Relaxed structures from a DFT study of flake-C13 adsorbed on Rh(111)

They can include metastable forms and reference structures, such as a clean host or a free molecule. Learned potentials proposed many of the starting structures, and made any amorphous part.

A slab (C13Rh100), relaxed in rev-vdW-DF2 with the first 50 atoms held:
113
Lattice="13.4753 0 0 -6.7377 11.67 0 0 0 22.5" pbc="T T F"
Rh 0 1.556 6
Rh 2.695 1.556 6
Rh 5.39 1.556 6
Rh 8.085 1.556 6
Rh 10.78 1.556 6
Rh -1.347 3.89 6
Rh 1.348 3.89 6
Rh 4.043 3.89 6
Rh 6.738 3.89 6
Rh 9.433 3.89 6
Rh -2.695 6.224 6
Rh 0 6.224 6
Rh 2.695 6.224 6
Rh 5.39 6.224 6
Rh 8.085 6.224 6
Rh -4.043 8.558 6
Rh -1.347 8.558 6
Rh 1.348 8.558 6
Rh 4.043 8.558 6
Rh 6.738 8.558 6
Rh -5.39 10.892 6
Rh -2.695 10.892 6
Rh 0 10.892 6
Rh 2.695 10.892 6
Rh 5.39 10.892 6
Rh 1.348 0.778 8.2
Rh 4.043 0.778 8.2
Rh 6.738 0.778 8.2
Rh 9.433 0.778 8.2
Rh 12.128 0.778 8.2
Rh 0 3.112 8.2
Rh 2.695 3.112 8.2
Rh 5.39 3.112 8.2
Rh 8.085 3.112 8.2
Rh 10.78 3.112 8.2
Rh -1.347 5.446 8.2
Rh 1.348 5.446 8.2
Rh 4.043 5.446 8.2
Rh 6.738 5.446 8.2
Rh 9.433 5.446 8.2
Rh -2.695 7.78 8.2
Rh 0 7.78 8.2
Rh 2.695 7.78 8.2
Rh 5.39 7.78 8.2
Rh 8.085 7.78 8.2
Rh -4.043 10.114 8.2
Rh -1.347 10.114 8.2
Rh 1.348 10.114 8.2
Rh 4.043 10.114 8.2
Rh 6.738 10.114 8.2
Rh 2.678 0.017 10.347
Rh 5.387 0.01 10.316
Rh 8.109 0.006 10.345
Rh -1.352 6.98 10.342
Rh -2.703 9.33 10.316
Rh 0.008 9.334 10.316
Rh 10.79 0.009 10.378
Rh -1.349 2.335 10.387
Rh 1.337 2.339 10.376
Rh 4.029 2.334 10.37
Rh 6.754 2.317 10.389
Rh 9.422 2.322 10.404
Rh -0.007 4.683 10.406
Rh 2.685 4.672 10.367
Rh 5.391 4.66 10.362
Rh 8.087 4.657 10.366
Rh 10.781 4.656 10.378
Rh -4.036 6.991 10.37
Rh 1.325 6.998 10.39
Rh 4.037 7.005 10.362
Rh 6.744 7.006 10.363
Rh 2.703 9.348 10.369
Rh 5.399 9.343 10.366
Rh -5.383 9.358 10.389
Rh -6.723 11.667 10.402
Rh -1.321 8.55 12.424
Rh -2.718 10.87 12.425
Rh -0.01 10.921 12.425
Rh 4.032 3.943 12.534
Rh 6.744 3.894 12.547
Rh 2.695 6.218 12.542
Rh 5.391 6.225 12.533
Rh 8.048 6.185 12.533
Rh 4.092 8.545 12.531
Rh 6.732 8.557 12.549
Rh 0.002 1.554 12.55
Rh 10.783 1.559 12.554
Rh 5.368 1.684 12.606
Rh -1.348 3.889 12.557
Rh 1.337 3.918 12.561
Rh 9.413 3.866 12.568
Rh -4.146 8.472 12.605
Rh 1.47 8.514 12.605
Rh 5.422 10.885 12.56
Rh 2.67 1.614 12.672
Rh -2.729 6.172 12.667
Rh 2.756 10.891 12.663
Rh -0.012 6.291 12.845
Rh 8.033 1.513 12.851
Rh -5.327 10.87 12.858
C 3.545 0.564 14.172
C -2.254 7.453 14.169
C 1.415 10.655 14.169
C 7.286 0.106 14.296
C 4.928 0.797 14.299
C -0.849 7.642 14.296
C -3.147 8.534 14.293
C 0.927 9.341 14.299
C -3.731 10.922 14.299
C -0.407 8.991 14.719
C -2.784 9.865 14.716
C -0.84 11.485 14.719
C -1.344 10.114 14.967

A slab (C13Rh100), relaxed in rev-vdW-DF2 with the first 50 atoms held:
113
Lattice="13.4753 0 0 -6.7377 11.67 0 0 0 22.5" pbc="T T F"
Rh 0 1.556 6
Rh 2.695 1.556 6
Rh 5.39 1.556 6
Rh 8.085 1.556 6
Rh 10.78 1.556 6
Rh -1.347 3.89 6
Rh 1.348 3.89 6
Rh 4.043 3.89 6
Rh 6.738 3.89 6
Rh 9.433 3.89 6
Rh -2.695 6.224 6
Rh 0 6.224 6
Rh 2.695 6.224 6
Rh 5.39 6.224 6
Rh 8.085 6.224 6
Rh -4.043 8.558 6
Rh -1.347 8.558 6
Rh 1.348 8.558 6
Rh 4.043 8.558 6
Rh 6.738 8.558 6
Rh -5.39 10.892 6
Rh -2.695 10.892 6
Rh 0 10.892 6
Rh 2.695 10.892 6
Rh 5.39 10.892 6
Rh 1.348 0.778 8.2
Rh 4.043 0.778 8.2
Rh 6.738 0.778 8.2
Rh 9.433 0.778 8.2
Rh 12.128 0.778 8.2
Rh 0 3.112 8.2
Rh 2.695 3.112 8.2
Rh 5.39 3.112 8.2
Rh 8.085 3.112 8.2
Rh 10.78 3.112 8.2
Rh -1.347 5.446 8.2
Rh 1.348 5.446 8.2
Rh 4.043 5.446 8.2
Rh 6.738 5.446 8.2
Rh 9.433 5.446 8.2
Rh -2.695 7.78 8.2
Rh 0 7.78 8.2
Rh 2.695 7.78 8.2
Rh 5.39 7.78 8.2
Rh 8.085 7.78 8.2
Rh -4.043 10.114 8.2
Rh -1.347 10.114 8.2
Rh 1.348 10.114 8.2
Rh 4.043 10.114 8.2
Rh 6.738 10.114 8.2
Rh 5.391 0.001 10.315
Rh 8.083 0.001 10.316
Rh 6.737 2.333 10.315
Rh 8.116 4.676 10.349
Rh -2.687 9.305 10.349
Rh 0.001 0.014 10.362
Rh 2.673 0.023 10.351
Rh 10.803 0.022 10.351
Rh 1.356 2.336 10.411
Rh 4.023 2.345 10.387
Rh 9.452 2.344 10.383
Rh 12.119 2.338 10.414
Rh 0 4.668 10.413
Rh 2.697 4.66 10.412
Rh 5.359 4.676 10.351
Rh 10.778 4.661 10.414
Rh -4.03 6.994 10.359
Rh -1.343 7.007 10.414
Rh 1.34 7.008 10.415
Rh 4.031 6.994 10.362
Rh 6.738 6.994 10.361
Rh -5.383 9.34 10.361
Rh 0.001 9.314 10.383
Rh 2.687 9.305 10.351
Rh 5.385 9.339 10.363
Rh 6.739 4.014 12.41
Rh -2.803 10.829 12.41
Rh 2.798 10.833 12.409
Rh 5.385 1.559 12.456
Rh 8.091 1.563 12.454
Rh 5.375 6.259 12.53
Rh 8.104 6.258 12.529
Rh -4.062 8.524 12.528
Rh 4.06 8.526 12.527
Rh 6.737 8.558 12.531
Rh -5.428 10.887 12.53
Rh -0.003 10.883 12.453
Rh 5.426 10.893 12.528
Rh 0.003 1.543 12.571
Rh -1.371 3.877 12.582
Rh 1.373 3.875 12.58
Rh -2.708 6.231 12.576
Rh 0 6.25 12.583
Rh 2.708 6.228 12.572
Rh 10.738 1.522 12.848
Rh 1.356 8.612 12.847
Rh 2.738 1.516 12.865
Rh 4.098 3.872 12.865
Rh 9.38 3.875 12.86
Rh -1.361 8.611 12.859
C 4.221 0.782 14.29
C 9.262 0.78 14.285
C 5.475 2.954 14.291
C 8.005 2.953 14.287
C 6.741 3.545 14.289
C -1.251 10.262 14.286
C 1.259 10.261 14.285
C -2.395 11.061 14.289
C 2.404 11.059 14.293
C 5.448 1.522 14.622
C 8.035 1.521 14.618
C 0.004 10.952 14.618
C 6.742 0.775 14.762
